Relaxed structures: Ima2 Ba2In2O5(100) on Fd-3m Si(100)

2 cells of Ba2In2O5(100) on 5 of Si(100), with [01-1] along [01-3]; the film is strained by +1.9% and −0.6% in the plane and −0.3% along its normal. The learned potential PET-MAD placed the film on the substrate, for up to three pairs of terminations. DFT then relaxed up to 6 Å on each side of the interface, with the rest of the substrate held and the rest of the film rigid, and the same atoms of each slab alone.

The strained slab of Ima2 Ba2In2O5(100) alone (24 Ba, 24 In and 60 O atoms), relaxed in r2SCAN+rVV10:
108
Lattice="3.8403 7.6806 0 -7.6806 3.8403 0 0 0 40.32" pbc="T T F"
O 1.884 5.536 7.431
In 0.076 6.426 7.537
O -1.743 7.307 7.507
In -3.632 8.678 7.775
O -2.761 10.376 8.303
O -4.18 7.601 9.4
O -2.061 2.336 9.496
O 0.032 6.23 9.567
Ba 2.825 7.384 9.723
Ba -0.837 9.211 9.73
Ba 0.89 3.559 9.775
Ba -2.712 5.387 9.761
O 0.071 1.459 11.457
O -2.873 10.11 11.49
In -1.933 2.436 11.593
O -0.939 4.359 11.627
O -1.953 7.223 11.56
In -3.862 8.168 11.604
O -3.903 3.422 11.671
O 1.918 5.28 11.734
In 0.009 6.3 11.737
In -5.775 4.34 11.825
O -4.804 6.225 11.764
O 0.982 8.187 11.881
Ba 0.864 3.328 13.469
Ba -2.821 5.295 13.469
Ba 2.939 7.215 13.469
Ba -1.056 9.088 13.469
O -1.676 2.637 13.928
O -6.127 4.371 13.929
O -0.367 6.291 13.929
O -3.596 8.397 13.928
In -2.241 2.124 15.82
O -4.312 2.462 15.818
In -5.364 4.277 15.819
O 1.448 4.382 15.818
O -3.92 5.798 15.819
In 0.397 6.197 15.819
O 1.841 7.718 15.819
In -4.161 7.884 15.82
O -1.673 2.64 17.709
O -6.13 4.368 17.707
O -0.369 6.288 17.707
O -3.593 8.4 17.709
Ba 0.865 3.324 18.167
Ba -2.82 5.297 18.169
Ba 2.94 7.217 18.169
Ba -1.055 9.084 18.167
O -3.888 3.352 19.844
O 1.872 5.272 19.844
O -4.799 6.249 19.848
O 0.961 8.169 19.848
In -1.95 2.422 19.978
In -5.789 4.34 19.977
In -0.029 6.261 19.977
In -3.87 8.182 19.978
O -0.048 1.432 20.11
O -0.959 4.329 20.106
O -1.968 7.192 20.11
O -2.879 10.089 20.106
Ba 1.019 3.375 21.786
Ba -2.976 5.248 21.786
Ba 2.785 7.168 21.786
Ba -0.901 9.136 21.786
O -2.287 2.451 22.246
O -5.516 4.557 22.245
O 0.244 6.477 22.245
O -4.207 8.211 22.246
O -0.472 0.542 24.135
In -1.523 2.357 24.136
O -0.079 3.878 24.136
In -6.081 4.044 24.137
In -0.321 5.964 24.137
O -2.392 6.303 24.135
In -3.444 8.117 24.136
O -2 9.638 24.136
O -2.289 2.448 26.025
O -5.513 4.56 26.026
O 0.247 6.48 26.026
O -4.209 8.208 26.025
Ba 1.02 3.377 26.486
Ba -2.975 5.244 26.484
Ba 2.785 7.164 26.484
Ba -0.9 9.137 26.486
O -0.965 4.355 28.097
O -2.885 10.116 28.097
O -0.017 1.441 28.176
In -5.796 4.335 28.207
In -0.036 6.255 28.207
O -1.937 7.202 28.176
In -1.975 2.403 28.367
O -3.939 3.339 28.406
O 1.821 5.26 28.406
In -3.895 8.164 28.367
O -4.84 6.213 28.457
O 0.92 8.133 28.457
Ba 0.749 3.329 30.091
Ba -1.171 9.09 30.091
Ba -2.806 5.219 30.239
Ba 2.954 7.14 30.239
O -1.709 2.695 30.412
O -3.629 8.455 30.412
O -6.075 4.149 30.693
O -0.315 6.069 30.693
In -5.308 4.516 32.474
In 0.453 6.436 32.474
O -3.601 5.23 32.903
O 2.159 7.151 32.903
